Relaxed point defects in CaBi4O9 (P2/c)

Each is one defect in a periodic cell, named by the atoms that it adds and removes. Nearby atoms may have rearranged, and its site needn't be the most stable one. Unless it was free, the lattice is the bulk crystal's, which may come from another functional.

One Ca vacancy (Bi16Ca3O36, charge -2), loosely relaxed in r2SCAN:
55
Lattice="8.2485 -5.7123 0.019 -8.2485 -5.7123 -0.019 -0.9 -5.7123 -8.7428" pbc="T T T"
O 4.615 -11.729 -8.606
Bi 0.383 -15.434 -8.29
O -3.745 -14.32 -8.299
O -3.452 -11.658 -8.323
Bi 0.385 -9.697 -8.305
O -3.699 -8.684 -8.255
O -0.855 -13.71 -7.617
Bi -5.199 -12.835 -7.506
Bi 3.046 -12.83 -7.5
O -1.078 -8.147 -7.528
O -0.51 -5.465 -7.235
O -0.683 -10.976 -7.15
Ca -2.733 -10.038 -6.567
O -6.855 -8.946 -6.561
O 1.378 -8.93 -6.568
O -4.779 -10.975 -5.974
O 3.262 -11.162 -5.91
Bi -0.271 -12.837 -5.625
O -4.401 -8.14 -5.6
Bi -0.27 -7.113 -5.617
O 3.635 -7.997 -5.495
O -1.773 -8.681 -4.876
O -2.017 -11.661 -4.812
Bi -5.852 -9.698 -4.822
Bi 2.389 -9.717 -4.826
O 6.525 -8.611 -4.813
O -1.843 -6.015 -4.506
Bi 4.981 -7.441 -3.952
O 1.11 -5.453 -3.981
O 1.09 -11.148 -3.916
O -7.346 -8.469 -3.906
O 0.875 -8.477 -3.88
Bi -3.257 -7.441 -3.932
O -4.687 -9.017 -3.176
O 3.56 -9.036 -3.162
Bi -0.654 -4.298 -3.167
Bi -0.623 -10.005 -3.114
O -4.364 -6.15 -2.819
O 3.894 -6.133 -2.826
O -2.272 -8.209 -2.19
O 5.952 -8.209 -2.18
Ca -6.41 -7.07 -2.203
Ca 1.838 -7.075 -2.185
O -0.209 -11.863 -1.574
O -0.216 -6.132 -1.544
Bi -3.947 -4.292 -1.276
O 0.119 -9.035 -1.211
Bi 4.33 -4.303 -1.199
O 0.117 -3.303 -1.207
O 2.799 -8.48 -0.491
O -5.657 -5.436 -0.47
O 2.777 -2.756 -0.48
Bi -1.315 -1.725 -0.453
Bi -1.301 -7.44 -0.418
O 2.566 -5.454 -0.392

One Bi vacancy (Bi15Ca4O36, charge -1), loosely relaxed in r2SCAN:
55
Lattice="8.2485 -5.7123 0.019 -8.2485 -5.7123 -0.019 -0.9 -5.7123 -8.7428" pbc="T T T"
O -6.622 -11.675 -8.489
O 4.733 -11.623 -8.459
O -3.536 -8.62 -8.35
Bi 0.363 -15.61 -8.339
O -3.731 -14.411 -8.319
Bi 0.511 -9.607 -8.229
O -3.437 -11.772 -8.138
Bi 3.048 -13.084 -7.668
O -1.081 -13.897 -7.548
Bi -5.157 -12.877 -7.476
O -0.96 -8.07 -7.484
O -0.585 -10.909 -7.108
O -0.794 -5.24 -7.02
Ca -2.763 -10.072 -6.599
Ca 5.412 -10.037 -6.552
O -6.885 -9 -6.577
O 1.555 -8.699 -6.56
O 3.246 -11.012 -6.205
O -4.89 -11.183 -5.93
Bi -0.316 -12.891 -5.671
O -4.446 -8.302 -5.709
O 3.901 -8.137 -5.694
Bi -0.309 -7.047 -5.593
O -2.067 -11.701 -4.91
Bi -5.954 -9.754 -4.838
O -1.784 -8.665 -4.812
O 6.458 -8.715 -4.828
O -2.118 -5.973 -4.844
Bi 2.477 -9.924 -4.654
O 0.934 -11.244 -3.997
Bi -3.383 -7.428 -4.032
O 0.9 -8.606 -3.878
O -7.406 -8.466 -3.885
Bi 4.979 -7.43 -3.925
O 1.016 -5.446 -3.911
O -4.754 -6.055 -3.411
O -4.745 -9.037 -3.221
O 3.623 -8.931 -3.202
Bi -0.644 -9.984 -3.145
Bi -0.68 -4.16 -3.003
O 3.885 -6.158 -2.757
O 6.452 -7.754 -2.361
O -2.49 -7.985 -2.171
Ca 1.83 -7.157 -2.154
Ca -6.377 -7.109 -2.175
O -0.21 -6.095 -1.515
Bi 4.36 -4.336 -1.279
O 0.057 -8.964 -1.244
O 0.278 -3.189 -1.169
O 0.151 -11.586 -1.143
O 2.607 -8.53 -0.401
Bi -1.303 -7.428 -0.447
O 2.602 -5.382 -0.421
O 2.97 -2.709 -0.442
Bi -1.186 -1.593 -0.401

One Bi vacancy (Bi15Ca4O36, charge -3), loosely relaxed in r2SCAN:
55
Lattice="8.2485 -5.7123 0.019 -8.2485 -5.7123 -0.019 -0.9 -5.7123 -8.7428" pbc="T T T"
O 4.712 -11.65 -8.452
O -3.689 -14.398 -8.352
Bi 0.454 -15.497 -8.325
Bi 0.454 -9.672 -8.264
O -3.334 -11.734 -8.202
O -3.622 -8.618 -8.228
Bi 3.024 -12.955 -7.57
O -0.959 -8.066 -7.562
O -1.062 -13.885 -7.518
Bi -5.177 -12.718 -7.541
O -0.64 -10.974 -7.143
O -0.75 -5.242 -7.133
Ca -2.759 -10.089 -6.588
Ca 5.464 -10.022 -6.589
O -6.891 -8.995 -6.513
O 1.402 -8.911 -6.504
O 3.4 -10.994 -6.014
O -4.81 -11.039 -5.901
Bi -0.304 -12.904 -5.639
O -4.476 -8.2 -5.615
O 3.875 -8.156 -5.636
Bi -0.283 -7.084 -5.648
O -1.797 -8.653 -4.909
O 6.491 -8.734 -4.851
O -2.039 -11.748 -4.821
Bi -5.899 -9.712 -4.785
Bi 2.425 -9.723 -4.753
O -2.02 -5.966 -4.832
O 1.058 -11.154 -3.962
Bi -3.315 -7.414 -4.001
O 0.825 -8.487 -3.872
Bi 4.946 -7.506 -3.91
O 1.091 -5.459 -3.934
O -7.402 -8.468 -3.835
O -4.699 -9.038 -3.177
Bi -0.636 -9.993 -3.125
O 3.486 -8.911 -3.145
O -4.508 -6.093 -3.115
Bi -0.684 -4.254 -3.051
O 3.942 -6.142 -2.763
O 6.185 -8.122 -2.293
O -2.295 -8.098 -2.236
Ca 1.886 -7.136 -2.18
Ca -6.362 -6.991 -2.135
O -0.17 -11.803 -1.502
O -0.15 -6.158 -1.535
O 0.072 -9.079 -1.2
Bi 4.34 -4.306 -1.244
O 0.148 -3.319 -1.167
O 2.835 -2.758 -0.489
Bi -1.307 -1.707 -0.459
Bi -1.266 -7.452 -0.443
O 2.616 -5.42 -0.387
O 2.562 -8.283 -0.326
O -5.75 -5.667 -0.177

One Bi vacancy (Bi15Ca4O36, charge -5), loosely relaxed in r2SCAN:
55
Lattice="8.2485 -5.7123 0.019 -8.2485 -5.7123 -0.019 -0.9 -5.7123 -8.7428" pbc="T T T"
O -3.591 -14.417 -8.352
Bi 0.448 -15.523 -8.303
O -3.4 -11.724 -8.278
O 4.748 -11.65 -8.327
Bi 0.405 -9.881 -8.336
O -3.681 -8.616 -8.301
Bi -5.209 -12.854 -7.654
Bi 2.993 -12.936 -7.602
O -1.032 -13.893 -7.475
O -1.084 -8.104 -7.528
O -0.79 -5.283 -7.183
O -0.774 -11.123 -6.982
Ca -2.801 -10.073 -6.62
Ca 5.454 -10.047 -6.55
O -6.878 -9.095 -6.506
O 1.349 -8.887 -6.444
O 3.343 -10.992 -6.015
O -4.801 -11.098 -5.921
Bi -0.316 -12.795 -5.651
O 3.921 -8.214 -5.674
Bi -0.322 -7.151 -5.685
O -4.461 -8.232 -5.625
O -1.82 -8.681 -4.886
O -2.09 -5.987 -4.905
Bi -5.858 -9.78 -4.778
Bi 2.366 -9.693 -4.774
O 6.5 -8.734 -4.818
O -2.045 -11.743 -4.742
O 1.006 -11.12 -3.955
Bi -3.342 -7.407 -4.007
Bi 4.91 -7.499 -3.942
O 1.064 -5.459 -3.907
O -7.309 -8.498 -3.82
O 0.789 -8.446 -3.815
O -4.62 -9.068 -3.193
O 3.445 -8.908 -3.164
O -4.592 -6.114 -3.153
Bi -0.662 -9.953 -3.086
Bi -0.66 -4.134 -3.059
O 3.827 -6.091 -2.953
O 6.091 -8.031 -2.283
O -2.165 -7.889 -2.262
Ca 1.91 -7.114 -2.165
Ca -6.393 -7.043 -2.088
O -0.197 -11.707 -1.481
Bi 4.448 -4.315 -1.259
O 0.122 -3.077 -1.279
O 0.074 -9.018 -1.177
O 0.046 -6.005 -1.249
O 3.067 -2.754 -0.591
Bi -1.197 -7.388 -0.392
O 2.933 -5.593 -0.404
Bi -1.306 -1.67 -0.441
O 2.554 -8.335 -0.337
O -5.78 -5.718 -0.176

One Bi vacancy (Bi15Ca4O36, charge -2, atomic moments summing to 0.9 μB), loosely relaxed in r2SCAN:
55
Lattice="8.2485 -5.7123 0.019 -8.2485 -5.7123 -0.019 -0.9 -5.7123 -8.7428" pbc="T T T"
O 4.731 -11.64 -8.456
Bi 0.43 -15.531 -8.318
O -3.693 -14.404 -8.336
O -3.581 -8.619 -8.293
O -3.367 -11.747 -8.16
Bi 0.475 -9.666 -8.23
Bi 3.054 -12.994 -7.613
O -1.073 -13.905 -7.523
Bi -5.157 -12.786 -7.514
O -0.965 -8.091 -7.511
O -0.657 -10.993 -7.175
O -0.732 -5.26 -7.084
Ca -2.764 -10.07 -6.584
Ca 5.463 -10.042 -6.587
O -6.876 -8.987 -6.538
O 1.427 -8.887 -6.483
O 3.335 -11.019 -6.144
O -4.845 -11.099 -5.902
Bi -0.317 -12.89 -5.655
O -4.446 -8.252 -5.666
O 3.857 -8.172 -5.661
Bi -0.282 -7.106 -5.6
O -2.061 -11.728 -4.871
Bi -5.925 -9.726 -4.801
O -1.792 -8.661 -4.837
O 6.462 -8.728 -4.848
O -2.057 -5.971 -4.839
Bi 2.452 -9.845 -4.712
O 0.96 -11.203 -4.012
Bi -3.359 -7.4 -4.017
O 0.86 -8.556 -3.85
O -7.413 -8.465 -3.857
Bi 4.95 -7.471 -3.926
O 1.057 -5.451 -3.922
O -4.698 -6.041 -3.35
O -4.737 -9.003 -3.183
O 3.538 -8.917 -3.168
Bi -0.641 -9.998 -3.122
Bi -0.684 -4.207 -3.033
O 3.915 -6.131 -2.778
O 6.314 -7.947 -2.335
O -2.44 -7.993 -2.177
Ca 1.868 -7.145 -2.18
Ca -6.364 -7.059 -2.14
O -0.168 -6.136 -1.537
O -0.016 -11.703 -1.322
Bi 4.354 -4.299 -1.251
O 0.08 -9.025 -1.215
O 0.23 -3.263 -1.168
Bi -1.27 -7.431 -0.434
O 2.633 -5.405 -0.378
O 2.894 -2.73 -0.433
Bi -1.239 -1.664 -0.436
O 2.59 -8.357 -0.346
O -5.67 -5.736 -0.042

One O vacancy (Bi16Ca4O35, charge +2), loosely relaxed in r2SCAN:
55
Lattice="8.2485 -5.7123 0.019 -8.2485 -5.7123 -0.019 -0.9 -5.7123 -8.7428" pbc="T T T"
Bi 0.192 -15.739 -8.642
O -3.596 -11.669 -8.373
Bi 0.377 -9.785 -8.352
O -3.707 -14.368 -8.27
O -3.69 -8.623 -8.299
O 4.847 -11.689 -8.154
O -1.054 -13.963 -7.589
Bi -5.277 -12.899 -7.527
O -0.973 -8.158 -7.539
Bi 3.143 -12.821 -7.351
O -0.82 -11.094 -7.323
O -0.411 -5.154 -6.905
Ca -2.811 -10.034 -6.608
O 1.386 -9.126 -6.555
Ca 5.586 -10.036 -6.501
O -5.069 -10.861 -6.225
Bi -0.371 -12.821 -5.756
O 3.596 -11.093 -5.783
O 3.743 -8.152 -5.568
Bi -0.196 -7.189 -5.601
O -4.42 -8.25 -5.539
O -2.075 -11.688 -4.954
O -1.768 -8.654 -4.856
Bi 2.397 -9.782 -4.758
O 6.463 -8.625 -4.809
O -1.879 -5.958 -4.754
Bi -5.669 -10.028 -4.483
O -7.297 -8.687 -4.19
O 1.018 -11.206 -3.987
Bi 4.927 -7.405 -3.974
Bi -3.273 -7.342 -3.97
O 0.861 -8.513 -3.909
O 1.054 -5.614 -3.813
Bi -0.686 -9.93 -3.209
O 3.717 -5.884 -3.212
Bi -0.612 -4.318 -3.17
O 3.495 -8.893 -3.073
O -4.707 -8.885 -3.019
O -4.414 -6.02 -2.931
Ca -6.401 -7.13 -2.291
O -2.287 -8.082 -2.192
O 5.961 -7.854 -2.173
Ca 1.825 -7.132 -2.093
O -0.161 -6.018 -1.45
O 0.132 -8.885 -1.366
O 0.181 -3.179 -1.293
O -0.045 -11.596 -1.155
Bi -3.959 -4.318 -1.216
Bi 4.358 -4.218 -1.156
O -5.628 -5.611 -0.57
O 2.812 -2.8 -0.456
Bi -1.303 -7.343 -0.413
O 2.656 -5.494 -0.379
Bi -1.252 -1.692 -0.391
O 2.722 -8.689 -0.197

One O vacancy (Bi16Ca4O35, charge -2), loosely relaxed in r2SCAN:
55
Lattice="8.2485 -5.7123 0.019 -8.2485 -5.7123 -0.019 -0.9 -5.7123 -8.7428" pbc="T T T"
Bi 0.231 -15.712 -8.486
O 4.547 -11.655 -8.421
Bi 0.362 -9.774 -8.356
O -3.763 -14.394 -8.238
O -3.465 -11.715 -8.231
O -3.537 -8.59 -8.224
O -1.084 -14.08 -7.593
Bi 3.024 -13.059 -7.57
O -0.968 -8.297 -7.46
Bi -5.176 -12.915 -7.435
O -1.171 -5.732 -7.423
O -0.71 -11.13 -7.279
O 1.619 -9.214 -6.662
Ca 5.469 -10.059 -6.504
Ca -2.692 -10.033 -6.498
O -7.063 -9.269 -6.521
O -4.709 -11.166 -5.816
Bi -0.244 -12.974 -5.708
O -4.5 -8.345 -5.712
Bi -0.307 -7.044 -5.663
O 3.83 -8.171 -5.603
O 3.697 -11.18 -5.492
O -1.662 -8.559 -4.865
O 6.424 -8.609 -4.859
O -1.905 -11.634 -4.821
Bi -5.879 -9.775 -4.848
Bi 2.423 -9.76 -4.777
O -1.747 -5.762 -4.656
O 1.026 -11.155 -4.067
O -7.462 -8.458 -3.988
Bi 4.996 -7.286 -3.954
O 0.981 -8.446 -3.93
Bi -3.457 -7.127 -3.939
O 1.095 -5.426 -3.826
Bi -0.658 -9.809 -3.235
O -4.901 -8.948 -3.158
O 3.69 -8.935 -3.204
Bi -0.641 -4.277 -3.111
O 3.799 -6.018 -2.918
Ca -6.509 -7.212 -2.317
O -4.649 -5.891 -2.28
Ca 1.821 -7.059 -2.152
O -2.337 -8.09 -2.14
O 6.025 -7.85 -2.136
O -0.215 -6.005 -1.466
O 0.03 -11.663 -1.376
O 0.191 -8.789 -1.352
Bi -3.65 -4.133 -1.43
Bi 4.245 -4.222 -1.313
O 0.117 -3.165 -1.202
O 3.035 -8.666 -0.514
O 2.548 -5.465 -0.509
O 2.733 -2.735 -0.476
Bi -1.306 -7.419 -0.446
Bi -1.168 -1.487 -0.251

One O vacancy (Bi16Ca4O35, charge -4), loosely relaxed in r2SCAN:
55
Lattice="8.2485 -5.7123 0.019 -8.2485 -5.7123 -0.019 -0.9 -5.7123 -8.7428" pbc="T T T"
Bi 0.227 -15.724 -8.502
O 4.492 -11.667 -8.354
Bi 0.298 -9.802 -8.387
O -3.519 -11.691 -8.269
O -3.667 -14.353 -8.23
O -3.572 -8.624 -8.19
O -0.99 -14.047 -7.625
Bi 3.019 -13.11 -7.498
Bi -5.17 -12.974 -7.498
O -0.867 -11.208 -7.47
O -1.002 -8.299 -7.485
O -1.204 -5.713 -7.419
O -6.871 -9.51 -6.552
O 1.413 -9.315 -6.621
Ca -2.667 -10.033 -6.501
Ca 5.455 -10.038 -6.466
Bi -0.202 -12.917 -5.724
O -4.449 -8.407 -5.659
O 3.737 -8.352 -5.715
Bi -0.327 -7.039 -5.668
O -4.537 -11.269 -5.642
O 3.642 -11.247 -5.52
O 6.624 -8.637 -4.993
O -1.709 -8.515 -4.867
O -1.645 -11.497 -4.84
Bi -5.797 -9.84 -4.781
Bi 2.395 -9.781 -4.793
O -1.764 -5.746 -4.647
O -7.37 -8.427 -4.02
O 0.914 -8.429 -3.98
Bi 4.923 -7.097 -4.045
O 1.075 -11.148 -3.925
Bi -3.438 -7.131 -3.881
O 1.035 -5.42 -3.882
Bi -0.673 -9.819 -3.238
O 3.56 -8.958 -3.208
Bi -0.673 -4.154 -3.244
O -4.893 -8.903 -3.097
O 3.644 -5.852 -2.816
Ca -6.495 -7.208 -2.28
Ca 1.796 -7.067 -2.175
O -2.295 -8.054 -2.143
O 6.031 -7.692 -2.075
O -4.629 -5.924 -2.12
O -0.224 -5.98 -1.55
Bi -3.678 -4.074 -1.474
O 0.206 -8.783 -1.366
O 0.075 -11.635 -1.329
Bi 4.213 -4.341 -1.324
O 0.158 -3.152 -1.249
O 3.014 -8.636 -0.519
Bi -1.261 -7.359 -0.445
O 2.528 -5.506 -0.417
O 2.746 -2.769 -0.421
Bi -1.211 -1.472 -0.268

One interstitial Ca atom (Bi16Ca5O36, charge +2), loosely relaxed in r2SCAN:
57
Lattice="8.2485 -5.7123 0.019 -8.2485 -5.7123 -0.019 -0.9 -5.7123 -8.7428" pbc="T T T"
O -3.529 -11.758 -8.568
O 4.753 -11.668 -8.376
Bi 0.38 -15.395 -8.287
Bi 0.293 -9.795 -8.256
O -3.748 -8.601 -8.317
O -3.673 -14.324 -8.115
Bi -5.472 -12.951 -7.726
O -0.959 -13.697 -7.643
Bi 3.01 -12.814 -7.52
O -1.04 -8.088 -7.535
O -0.684 -5.309 -7.21
O -0.876 -10.947 -7.021
Ca -2.733 -12.545 -6.563
Ca -2.735 -9.604 -6.564
O 1.402 -8.969 -6.616
Ca 5.516 -10.21 -6.546
O -6.874 -8.967 -6.51
O -4.595 -10.946 -6.107
O 3.466 -11.019 -5.898
O -4.43 -8.087 -5.593
Bi -0.23 -7.104 -5.587
O 3.733 -7.979 -5.464
Bi 0.006 -12.953 -5.398
O 6.448 -8.608 -4.996
Bi -5.764 -9.794 -4.871
Bi 2.4 -9.683 -4.82
O -1.721 -8.602 -4.811
O -1.973 -5.956 -4.732
O -1.942 -11.756 -4.557
O 1.137 -11.219 -4.013
O 1.196 -5.517 -4.028
O -7.29 -8.523 -3.872
O 0.894 -8.508 -3.928
Bi -3.274 -7.429 -3.929
Bi 4.989 -7.544 -3.738
Bi -0.623 -10.093 -3.174
O -4.633 -9.125 -3.224
O 3.552 -9.094 -3.114
Bi -0.561 -4.393 -3.111
O -4.326 -6.205 -2.715
O 3.934 -6.241 -2.583
O -2.369 -8.378 -2.209
O 6.05 -8.38 -2.158
Ca 1.84 -7.173 -2.182
Ca -6.409 -7.092 -2.201
O -0.253 -6.239 -1.777
O -0.245 -11.917 -1.67
O 0.129 -9.093 -1.251
Bi 4.243 -4.39 -1.252
Bi -3.947 -4.381 -1.21
O 0.065 -3.412 -1.161
Bi -1.311 -7.544 -0.627
O 2.72 -2.811 -0.511
Bi -1.296 -1.717 -0.457
O 2.785 -8.507 -0.437
O -5.706 -5.506 -0.37
O 2.487 -5.516 -0.333

One interstitial Bi atom (Bi17Ca4O36, charge +1), loosely relaxed in r2SCAN:
57
Lattice="8.2485 -5.7123 0.019 -8.2485 -5.7123 -0.019 -0.9 -5.7123 -8.7428" pbc="T T T"
O -3.436 -11.587 -8.452
O -3.59 -14.368 -8.363
O 4.733 -11.702 -8.386
Bi 0.247 -10.048 -8.44
Bi 0.449 -14.975 -8.316
O -3.851 -8.766 -8.244
Bi 0.431 -6.719 -8.207
O -1.045 -13.68 -7.492
O -1.236 -8.09 -7.515
Bi -4.868 -12.904 -7.367
Bi 3.045 -12.883 -7.359
O -0.618 -5.041 -7.331
O -0.709 -10.992 -6.934
O 1.451 -9.165 -6.674
O -6.653 -8.998 -6.654
Ca 5.521 -10.125 -6.565
Ca -2.7 -9.965 -6.517
O -4.201 -11.621 -5.719
O 3.605 -11.259 -5.659
O 3.915 -8.476 -5.695
O -4.242 -8.252 -5.629
Bi -0.226 -12.869 -5.475
Bi -0.212 -7.256 -5.286
Bi 2.375 -9.831 -4.873
O 6.422 -8.612 -4.846
O -1.955 -5.995 -4.838
Bi -5.757 -9.988 -4.686
O -1.725 -8.736 -4.692
O -1.753 -11.664 -4.453
Bi 4.858 -7.264 -4.111
O 1.017 -11.205 -3.979
Bi -3.34 -7.319 -3.984
O -7.492 -8.647 -3.863
O 0.843 -8.572 -3.867
O 0.776 -5.711 -3.929
O 3.431 -8.844 -3.25
Bi -0.766 -4.295 -3.168
Bi -0.693 -9.989 -3.088
O -4.678 -8.773 -3.091
O 3.74 -5.892 -2.988
O -4.421 -5.982 -2.878
Ca -6.384 -7.16 -2.538
O -2.059 -7.834 -2.311
O 5.752 -8.028 -2.239
Ca 1.859 -7.056 -2.244
Bi -4 -4.181 -1.421
Bi 4.252 -4.245 -1.267
O 0.04 -12.081 -1.183
O 0.162 -8.809 -1.235
O 0.155 -5.927 -1.111
O -0.178 -3.408 -1.147
O 2.894 -8.248 -0.561
O -5.864 -5.144 -0.641
O 2.499 -2.865 -0.608
Bi -1.231 -7.295 -0.468
Bi -1.532 -1.859 -0.471
O 2.715 -5.514 -0.372

One interstitial Bi atom (Bi17Ca4O36, charge +3), loosely relaxed in r2SCAN:
57
Lattice="8.2485 -5.7123 0.019 -8.2485 -5.7123 -0.019 -0.9 -5.7123 -8.7428" pbc="T T T"
O 4.876 -11.666 -8.311
Bi 0.588 -9.487 -8.295
Bi 0.442 -15.481 -8.163
O -3.813 -14.649 -8.18
O -3.409 -8.717 -8.182
O -3.228 -12.074 -8.033
O -0.656 -7.78 -7.725
O -0.968 -13.953 -7.484
Bi 3.135 -12.855 -7.458
O -0.962 -10.675 -7.546
Bi -5.17 -12.915 -7.379
O -0.57 -5.19 -6.819
O -6.714 -8.874 -6.582
Ca 5.494 -10.148 -6.451
O 1.434 -8.932 -6.473
Ca -2.798 -10.022 -6.212
O -4.793 -11.081 -5.904
O 3.434 -11.11 -5.917
Bi -0.209 -12.818 -5.644
O -4.371 -8.167 -5.584
Bi -0.215 -7.092 -5.557
O 3.874 -8.226 -5.531
O 6.511 -8.597 -4.884
Bi 2.392 -9.792 -4.757
Bi -5.845 -9.717 -4.826
O -1.761 -8.57 -4.811
O -1.93 -11.665 -4.723
O -1.962 -5.903 -4.66
O 1.033 -11.247 -4.082
O -7.43 -8.411 -4.062
O 1.05 -5.421 -4.024
Bi -3.299 -7.374 -3.919
Bi 4.972 -7.381 -3.904
O 0.91 -8.563 -3.812
Bi -0.695 -4.167 -3.449
Bi -0.629 -10.099 -3.17
O -4.797 -8.942 -3.167
O 3.472 -8.934 -3.139
O -4.485 -5.991 -2.97
O 3.81 -6.051 -2.921
Ca -6.406 -7.141 -2.265
Ca 1.844 -7.061 -2.208
O -2.473 -8.234 -2.123
O 5.873 -8.192 -2.136
O -0.251 -12.005 -1.887
O -0.244 -6.535 -1.384
Bi -4.236 -4.285 -1.387
Bi 4.295 -4.338 -1.289
O 0.244 -3.377 -1.259
O -0.011 -9.444 -1.063
O 2.694 -8.474 -0.478
Bi -1.342 -4.874 -0.541
O 2.952 -2.675 -0.539
Bi -1.229 -1.622 -0.477
Bi -1.329 -7.974 -0.366
O -5.788 -5.524 -0.422
O 2.6 -5.407 -0.241

One interstitial Bi atom (Bi17Ca4O36, charge +5), relaxed in r2SCAN:
57
Lattice="8.2485 -5.7123 0.019 -8.2485 -5.7123 -0.019 -0.9 -5.7123 -8.7428" pbc="T T T"
O -3.473 -11.678 -8.643
O 4.754 -11.679 -8.398
O -3.791 -8.603 -8.392
Bi 0.385 -15.404 -8.287
Bi 0.248 -9.81 -8.249
O -3.633 -14.21 -8.029
O -0.95 -13.62 -7.721
Bi -5.592 -13.006 -7.743
O -1.031 -8.058 -7.562
Bi 2.984 -12.784 -7.547
O -0.663 -5.292 -7.189
O -0.993 -10.907 -6.976
Bi -2.736 -12.42 -6.561
Ca -2.735 -9.402 -6.56
O 1.386 -8.962 -6.622
Ca 5.516 -10.229 -6.548
O -6.857 -8.957 -6.505
O -4.48 -10.906 -6.151
O 3.448 -11.003 -5.921
O -4.439 -8.053 -5.564
Bi -0.203 -7.076 -5.56
Bi 0.119 -13.002 -5.383
O 3.726 -7.911 -5.381
O 6.411 -8.502 -5.079
Bi -5.717 -9.807 -4.877
Bi 2.394 -9.696 -4.82
O -1.681 -8.59 -4.738
O -1.97 -5.957 -4.709
O -2.011 -11.685 -4.491
O 1.24 -5.536 -4.058
O 1.117 -11.247 -4.039
O -7.267 -8.539 -3.882
O 0.899 -8.533 -3.927
Bi -3.268 -7.431 -3.892
Bi 4.985 -7.584 -3.669
Bi -0.627 -10.106 -3.203
O -4.635 -9.134 -3.204
O 3.564 -9.146 -3.081
Bi -0.542 -4.442 -3.108
O -4.271 -6.212 -2.623
O 3.958 -6.285 -2.49
O -2.393 -8.501 -2.188
Ca 1.84 -7.193 -2.184
Ca -6.408 -7.096 -2.203
O -2.186 -2.806 -2.193
O -0.276 -6.282 -1.869
O -0.297 -11.941 -1.764
O 0.117 -9.142 -1.277
Bi 4.221 -4.439 -1.259
Bi -3.941 -4.394 -1.179
O 0.067 -3.429 -1.18
Bi -1.306 -7.583 -0.696
O 2.697 -2.826 -0.504
Bi -1.298 -1.728 -0.493
O 2.786 -8.534 -0.44
O -5.68 -5.53 -0.347
O 2.443 -5.537 -0.304

One interstitial Bi atom (Bi17Ca4O36, charge -1), loosely relaxed in r2SCAN:
57
Lattice="8.2485 -5.7123 0.019 -8.2485 -5.7123 -0.019 -0.9 -5.7123 -8.7428" pbc="T T T"
O -3.492 -11.777 -8.737
Bi 0.209 -10.021 -8.395
O -3.773 -8.445 -8.352
Bi 0.377 -15.435 -8.301
O -3.715 -14.433 -8.318
O 4.763 -11.571 -8.275
Bi -5.494 -13.197 -7.762
O -1.008 -13.834 -7.634
Bi 2.999 -12.694 -7.557
O -1.008 -8 -7.529
O -0.84 -5.363 -7.415
O -1.168 -10.809 -6.81
O 1.572 -9.117 -6.665
Bi -2.724 -12.17 -6.561
Ca -2.733 -9.194 -6.565
Ca 5.52 -10.053 -6.544
O -7.042 -9.139 -6.458
O -4.29 -10.817 -6.315
O 3.618 -11.066 -5.719
O -4.455 -7.997 -5.598
Bi -0.208 -6.986 -5.551
O 3.805 -8.122 -5.479
Bi 0.046 -13.214 -5.37
Bi 2.411 -9.717 -4.815
O 6.511 -8.719 -4.792
O -1.686 -8.447 -4.78
O -1.977 -5.859 -4.836
Bi -5.665 -10.031 -4.726
O -1.979 -11.771 -4.394
O 1.133 -11.227 -4.021
O 0.91 -8.497 -3.969
Bi -3.344 -7.252 -3.991
O 0.794 -5.64 -3.857
O -7.434 -8.572 -3.744
Bi 4.919 -7.539 -3.734
Bi -0.617 -10.043 -3.234
O -4.589 -8.841 -3.158
O 3.64 -6.026 -3.169
O 3.484 -9.019 -3.04
Bi -0.694 -4.34 -2.971
O -4.359 -6.018 -2.741
O -2.162 -8.078 -2.35
Ca -6.401 -7.114 -2.203
Ca 1.843 -7.129 -2.181
O 5.853 -8.078 -2.018
O -0.2 -11.736 -1.656
Bi 4.387 -4.339 -1.391
O 0.204 -9.02 -1.33
O 0.044 -6.024 -1.195
Bi -3.941 -4.33 -1.154
O 0.033 -3.126 -1.227
Bi -1.231 -7.541 -0.632
O 2.883 -2.855 -0.638
O 2.896 -5.638 -0.506
O 2.777 -8.503 -0.399
O -5.686 -5.521 -0.363
Bi -1.211 -1.535 -0.393

One interstitial Bi atom (Bi17Ca4O36, charge -3), loosely relaxed in r2SCAN:
57
Lattice="8.2485 -5.7123 0.019 -8.2485 -5.7123 -0.019 -0.9 -5.7123 -8.7428" pbc="T T T"
O -3.879 -11.808 -8.739
Bi 0.21 -10.023 -8.458
Bi 0.382 -15.495 -8.336
O 4.771 -11.551 -8.311
O -3.708 -8.43 -8.327
O -3.99 -14.504 -8.176
Bi 2.625 -7.438 -7.739
Bi 3.044 -12.696 -7.561
O -0.86 -5.544 -7.614
O -1.003 -8.115 -7.519
O -0.983 -14.142 -7.417
O -1.287 -10.982 -7.116
Bi -2.835 -12.31 -6.645
Ca 5.564 -10.081 -6.595
Ca -2.721 -9.317 -6.571
O 1.519 -9.211 -6.607
O -6.994 -9.357 -6.446
O -4.307 -10.897 -6.247
O 3.677 -11.07 -5.713
O -4.399 -8.03 -5.616
Bi -0.162 -7.073 -5.575
Bi 0.03 -13.365 -5.51
O 3.778 -8.065 -5.441
O -1.922 -5.903 -4.9
Bi 2.454 -9.721 -4.803
O 6.474 -8.73 -4.788
O -1.649 -8.513 -4.843
Bi -5.625 -10.064 -4.669
O -1.987 -11.762 -4.558
O 1.152 -11.188 -4.018
O 0.921 -8.465 -3.962
Bi -3.304 -7.254 -4.018
O 0.829 -5.662 -3.954
O -7.43 -8.614 -3.786
Bi 4.957 -7.49 -3.723
Bi -0.571 -10.004 -3.208
O 3.666 -5.988 -3.159
O -4.586 -8.747 -3.116
O 3.477 -8.957 -3.031
Bi -0.639 -4.374 -2.969
O -4.342 -5.929 -2.864
O -2.104 -7.977 -2.426
Ca -6.386 -7.087 -2.308
Ca 1.905 -7.141 -2.175
O 5.858 -7.985 -1.988
O -0.192 -11.747 -1.72
O 0.349 -9.02 -1.364
O 0.166 -5.815 -1.355
Bi 4.423 -4.216 -1.281
O 0.04 -3.077 -1.256
Bi -3.909 -4.347 -1.165
Bi -1.168 -7.387 -0.655
O 2.801 -2.796 -0.669
O 2.963 -5.621 -0.482
O -5.705 -5.505 -0.513
Bi -1.136 -1.489 -0.352
O 2.819 -8.493 -0.323
